Relaxed structures: F-43m InP(111)A on Fm-3m SrF2(111)

4 cells of InP(111)A on 4 of SrF2(111), with [1-10] along [10-1]; the film is strained by −1.9% and −1.9% in the plane and +1.3% along its normal. The learned potential PET-MAD placed the film on the substrate, for up to three pairs of terminations. DFT then relaxed up to 6 Å on each side of the interface, with the rest of the substrate held and the rest of the film rigid, and the same atoms of each slab alone.

The interface (48 F, 28 In, 28 P and 24 Sr atoms), relaxed in r2SCAN+rVV10:
128
Lattice="8.1655 0 0 -4.0827 7.0715 0 0 0 57.6" pbc="T T F"
F 0.004 0.002 6.964
F 4.087 0.002 6.964
F -2.037 3.538 6.964
F 2.046 3.538 6.964
Sr 2.043 1.178 7.779
Sr 6.126 1.178 7.779
Sr 0.002 4.714 7.779
Sr 4.085 4.714 7.779
F 0.004 2.357 8.618
F 4.087 2.357 8.618
F -2.038 5.893 8.618
F 2.045 5.893 8.618
F 2.043 1.18 10.256
F 6.125 1.18 10.256
F 0.001 4.716 10.256
F 4.084 4.716 10.256
Sr -0.002 2.357 11.096
Sr 4.081 2.357 11.096
Sr -2.044 5.893 11.096
Sr 2.039 5.893 11.096
F 0 0 11.932
F 4.083 0 11.932
F -2.041 3.536 11.932
F 2.041 3.536 11.932
F 0 2.357 13.599
F 4.083 2.357 13.599
F -2.041 5.893 13.599
F 2.041 5.893 13.599
Sr 0 0 14.432
Sr 4.083 0 14.432
Sr -2.041 3.536 14.432
Sr 2.041 3.536 14.432
F 2.041 1.179 15.266
F 6.124 1.179 15.266
F 0 4.714 15.266
F 4.083 4.714 15.266
F 0 0 16.933
F 4.083 0 16.933
F -2.041 3.536 16.933
F 2.041 3.536 16.933
Sr 2.041 1.179 17.766
Sr 6.124 1.179 17.766
Sr 0 4.714 17.766
Sr 4.083 4.714 17.766
F 0 2.357 18.599
F 4.083 2.357 18.599
F -2.041 5.893 18.599
F 2.041 5.893 18.599
F 2.041 1.179 20.266
F 6.124 1.179 20.266
F 0 4.714 20.266
F 4.083 4.714 20.266
Sr 0.008 2.352 21.098
Sr 4.074 2.352 21.098
Sr -2.042 5.903 21.098
Sr 2.041 5.893 21.098
F -2.041 3.536 21.91
F 2.041 3.543 21.948
F 0.006 7.068 21.948
F 4.076 7.068 21.949
F 0.043 2.335 23.572
F 4.04 2.334 23.571
F -2.041 5.941 23.571
F 2.041 5.891 23.57
Sr -2.04 3.538 24.34
Sr 2.042 3.553 24.446
Sr 0.016 7.063 24.445
Sr 4.067 7.063 24.445
F 6.123 1.285 25.202
F -0.087 4.664 25.218
F 4.174 4.661 25.214
F 2.041 1.178 25.373
P 2.062 5.921 27.05
In 2.055 3.781 28.637
In 0.216 6.998 28.637
In 3.914 7.007 28.635
P 2.067 1.209 29.265
In -2.041 3.593 29.545
P 6.147 1.184 29.872
P 0.059 4.772 29.878
P 4.038 4.788 29.893
In 2.058 1.219 32.078
In 6.142 1.223 32.386
In 0.014 4.751 32.39
In 4.104 4.752 32.4
P 0.019 2.396 33.217
P 4.101 2.396 33.217
P -2.023 5.932 33.217
P 2.06 5.932 33.217
In 0.018 2.397 35.761
In 4.101 2.397 35.761
In -2.023 5.933 35.761
In 2.059 5.933 35.761
P 0.019 0.039 36.66
P 4.101 0.039 36.66
P -2.023 3.575 36.66
P 2.06 3.575 36.66
In 0.018 0.04 39.204
In 4.101 0.04 39.204
In -2.023 3.575 39.204
In 2.059 3.575 39.204
P 2.06 1.218 40.102
P 6.143 1.218 40.102
P 0.019 4.753 40.102
P 4.101 4.753 40.102
In 2.059 1.218 42.646
In 6.142 1.218 42.646
In 0.018 4.754 42.646
In 4.101 4.754 42.646
P 0.019 2.396 43.545
P 4.101 2.396 43.545
P -2.023 5.932 43.545
P 2.06 5.932 43.545
In -0.004 2.413 46.093
In 4.102 2.412 46.094
In -2.033 5.927 46.095
In 2.052 5.941 46.088
P 0.027 0.059 46.997
P 4.074 0.057 46.997
P -2.034 3.583 46.967
P 2.049 3.562 46.996
In -2.042 3.586 49.52
In 2.038 3.98 49.514
In 0.356 6.914 49.513
In 3.738 6.92 49.512
P 6.126 1.288 50.642
P -0.055 4.731 50.65
P 4.135 4.729 50.643

The strained slab of F-43m InP(111)A alone (28 In and 28 P atoms), relaxed in r2SCAN+rVV10:
56
Lattice="8.1655 0 0 -4.0827 7.0715 0 0 0 38.4" pbc="T T F"
P -2.018 5.933 7.353
In -2.028 3.808 8.971
In -3.849 6.991 8.975
In -0.184 7.002 8.973
P 6.151 1.216 9.599
In 2.038 3.594 9.941
P 2.064 1.182 10.233
P 4.141 4.775 10.235
P -0.049 4.794 10.253
In 6.139 1.221 12.427
In 2.057 1.224 12.746
In 4.095 4.754 12.747
In 0.018 4.755 12.758
P 0.016 2.398 13.573
P 4.098 2.398 13.573
P -2.026 5.934 13.573
P 2.057 5.934 13.573
In 0.015 2.399 16.117
In 4.098 2.399 16.117
In -2.026 5.935 16.117
In 2.057 5.935 16.117
P 0.016 0.041 17.015
P 4.098 0.041 17.015
P -2.026 3.577 17.015
P 2.057 3.577 17.015
In 0.015 0.042 19.559
In 4.098 0.042 19.559
In -2.026 3.577 19.559
In 2.057 3.577 19.559
P 2.057 1.22 20.458
P 6.14 1.22 20.458
P 0.016 4.756 20.458
P 4.098 4.756 20.458
In 2.057 1.22 23.002
In 6.139 1.22 23.002
In 0.015 4.756 23.002
In 4.098 4.756 23.002
P 0.016 2.398 23.901
P 4.098 2.398 23.901
P -2.026 5.934 23.901
P 2.057 5.934 23.901
In -0.007 2.416 26.449
In 4.099 2.414 26.45
In 2.049 5.943 26.444
In -2.036 5.929 26.45
P -2.036 3.585 27.323
P 0.025 0.061 27.352
P 4.072 0.059 27.353
P 2.046 3.565 27.352
In -2.045 3.588 29.875
In 2.035 3.982 29.87
In 0.353 6.916 29.868
In 3.735 6.922 29.868
P 6.123 1.29 30.998
P -0.058 4.733 31.005
P 4.132 4.731 30.999
